Relaxed surfaces of Lu2ScBa3Li3O9 (C2221)

Miller indices refer to the conventional cell with roughly a = 10.1 Å, b = 11.3 Å, c = 8.4 Å. A slab's termination, or an adsorbate's site, needn't be the most stable one. Unless it was free, the lattice is the bulk crystal's, which may come from another functional.

A (110) slab (12 Ba, 12 Li, 8 Lu, 36 O and 4 Sc atoms), relaxed in r2SCAN+rVV10:
72
Lattice="7.6597 0 0 0 8.3765 0 0 0 30.4965" pbc="T T F"
Li 3.997 6.341 7.969
Ba 0.741 6.266 8.385
O 3.297 4.713 8.615
O 5.811 6.328 8.569
O 3.401 7.952 8.67
Ba 2.269 2.028 9.08
Lu 5.336 4.194 9.07
O 7.507 0.359 9.243
O 7.557 3.801 9.235
Sc 5.344 8.361 9.154
O 5.004 2.045 9.311
Li 6.912 2.077 9.622
Li 6.238 6.29 10.483
Ba 3.13 6.283 10.902
O 0.445 6.278 11.022
O 5.485 4.686 11.113
O 5.475 7.881 11.104
Lu 0.038 0.031 11.435
Lu 0.063 4.152 11.441
O 2.172 0.512 11.788
O 7.224 2.094 11.831
O 2.187 3.716 11.864
Ba 4.45 2.127 11.972
Li 1.466 2.111 12.445
Li 0.844 6.259 12.993
Ba 5.403 6.277 13.468
O 0.153 4.663 13.646
O 2.681 6.236 13.618
O 0.11 7.866 13.629
Sc 2.252 4.188 13.988
Lu 2.273 8.373 13.995
O 4.361 3.714 14.314
O 4.433 0.472 14.386
O 1.841 2.134 14.358
Ba 6.744 2.069 14.513
Li 3.686 2.092 14.978
Li 3.082 6.281 15.518
Ba 0.023 6.258 15.983
O 2.334 4.66 16.11
O 4.926 6.322 16.139
O 2.406 7.902 16.182
Sc 4.515 0 16.508
Lu 4.494 4.185 16.502
O 6.614 0.475 16.851
O 4.086 2.048 16.878
O 6.657 3.677 16.867
Ba 1.364 2.088 17.029
Li 5.923 2.071 17.504
Li 5.301 6.299 18.052
Ba 2.318 6.315 18.525
O 4.581 7.904 18.633
O 4.595 4.7 18.708
O 7.203 6.283 18.665
Lu 6.729 4.219 19.062
Lu 6.705 8.34 19.055
O 1.282 0.498 19.384
O 1.293 3.693 19.392
O 6.322 2.09 19.474
Ba 3.637 2.095 19.594
Li 0.53 2.101 20.013
Li 7.515 6.265 20.875
O 1.763 6.233 21.185
Sc 1.423 4.173 21.343
O 6.92 4.547 21.253
O 6.87 7.989 21.261
Lu 1.431 0.005 21.427
Ba 4.498 6.216 21.416
O 3.367 3.764 21.827
O 3.471 0.524 21.882
O 0.956 2.14 21.927
Ba 6.026 2.077 22.111
Li 2.771 2.153 22.527

A (110) slab (18 Ba, 18 Li, 12 Lu, 54 O and 6 Sc atoms), relaxed in r2SCAN+rVV10 with the first 46 atoms held:
108
Lattice="7.6597 0 0 0 8.3765 0 0 0 38.104" pbc="T T F"
O 4.361 3.709 14.312
O 4.428 0.48 14.387
O 1.834 2.137 14.369
Ba 6.745 2.065 14.538
Li 3.675 2.094 14.989
Li 3.092 6.282 15.508
Ba 0.023 6.253 15.959
O 2.34 4.668 16.11
O 4.933 6.325 16.128
O 2.406 7.897 16.185
Sc 4.51 0 16.515
Lu 4.499 4.188 16.502
O 6.608 0.482 16.843
O 4.077 2.052 16.89
O 6.664 3.679 16.864
Ba 1.36 2.094 17.049
Li 5.907 2.078 17.512
Li 5.338 6.299 18.018
Ba 2.287 6.312 18.504
O 7.22 6.282 18.649
O 4.591 7.894 18.637
O 4.607 4.698 18.694
Lu 6.756 0 19.039
Lu 6.779 4.188 19.065
O 1.268 0.51 19.409
O 6.315 2.094 19.455
O 1.283 3.706 19.467
Ba 3.588 2.123 19.6
Li 0.537 2.11 20.086
Li 7.627 6.266 20.592
Ba 4.515 6.282 21.055
O 1.798 6.24 21.214
O 6.871 7.867 21.24
O 6.926 4.67 21.261
Lu 1.376 0 21.602
Sc 1.365 4.188 21.589
O 3.468 3.709 21.919
O 3.535 0.48 21.994
O 0.942 2.137 21.976
Ba 5.852 2.065 22.145
Li 2.783 2.094 22.596
Li 2.2 6.282 23.115
Ba 6.79 6.253 23.566
O 1.447 4.668 23.717
O 4.041 6.325 23.735
O 1.514 7.897 23.792
Li 4 6.34 7.969
Ba 0.742 6.26 8.385
O 3.297 4.712 8.615
O 5.813 6.327 8.57
O 3.404 7.951 8.67
Ba 2.27 2.016 9.087
Lu 5.334 4.19 9.071
O 7.51 0.359 9.246
O 7.556 3.8 9.239
Sc 5.347 8.36 9.155
O 5.005 2.043 9.314
Li 6.914 2.076 9.626
Li 6.241 6.288 10.482
Ba 3.13 6.28 10.901
O 0.445 6.279 11.025
O 5.484 4.687 11.113
O 5.476 7.879 11.106
Lu 0.038 0.032 11.438
Lu 0.061 4.151 11.445
O 2.171 0.514 11.791
O 7.223 2.094 11.837
O 2.186 3.717 11.868
Ba 4.454 2.127 11.98
Li 1.462 2.113 12.452
Li 0.849 6.261 12.988
Ba 5.401 6.28 13.459
O 0.156 4.668 13.648
O 2.682 6.239 13.618
O 0.11 7.865 13.631
Lu 2.272 0 13.997
Sc 2.254 4.188 13.989
Sc 3.621 -0.001 24.115
Lu 3.603 4.189 24.107
O 5.719 0.48 24.456
O 3.193 2.051 24.486
O 5.765 3.676 24.473
Ba 0.474 2.092 24.645
Li 5.026 2.073 25.116
Li 4.413 6.301 25.652
Ba 1.42 6.315 26.124
O 3.689 7.905 26.236
O 3.704 4.702 26.312
O 6.312 6.282 26.267
Lu 5.837 4.22 26.666
Lu 5.814 8.339 26.659
O 0.391 0.498 26.991
O 0.399 3.691 26.998
O 5.43 2.09 27.079
Ba 2.745 2.092 27.203
Li 7.294 2.1 27.622
Li 6.621 6.265 28.478
O 0.869 6.231 28.79
Sc 0.528 4.172 28.949
O 6.024 4.547 28.858
O 5.978 7.989 28.865
Lu 0.541 0.002 29.033
Ba 3.604 6.204 29.017
O 2.471 3.763 29.434
O 2.577 0.524 29.489
O 0.062 2.139 29.534
Ba 5.133 2.071 29.719
Li 1.874 2.151 30.135
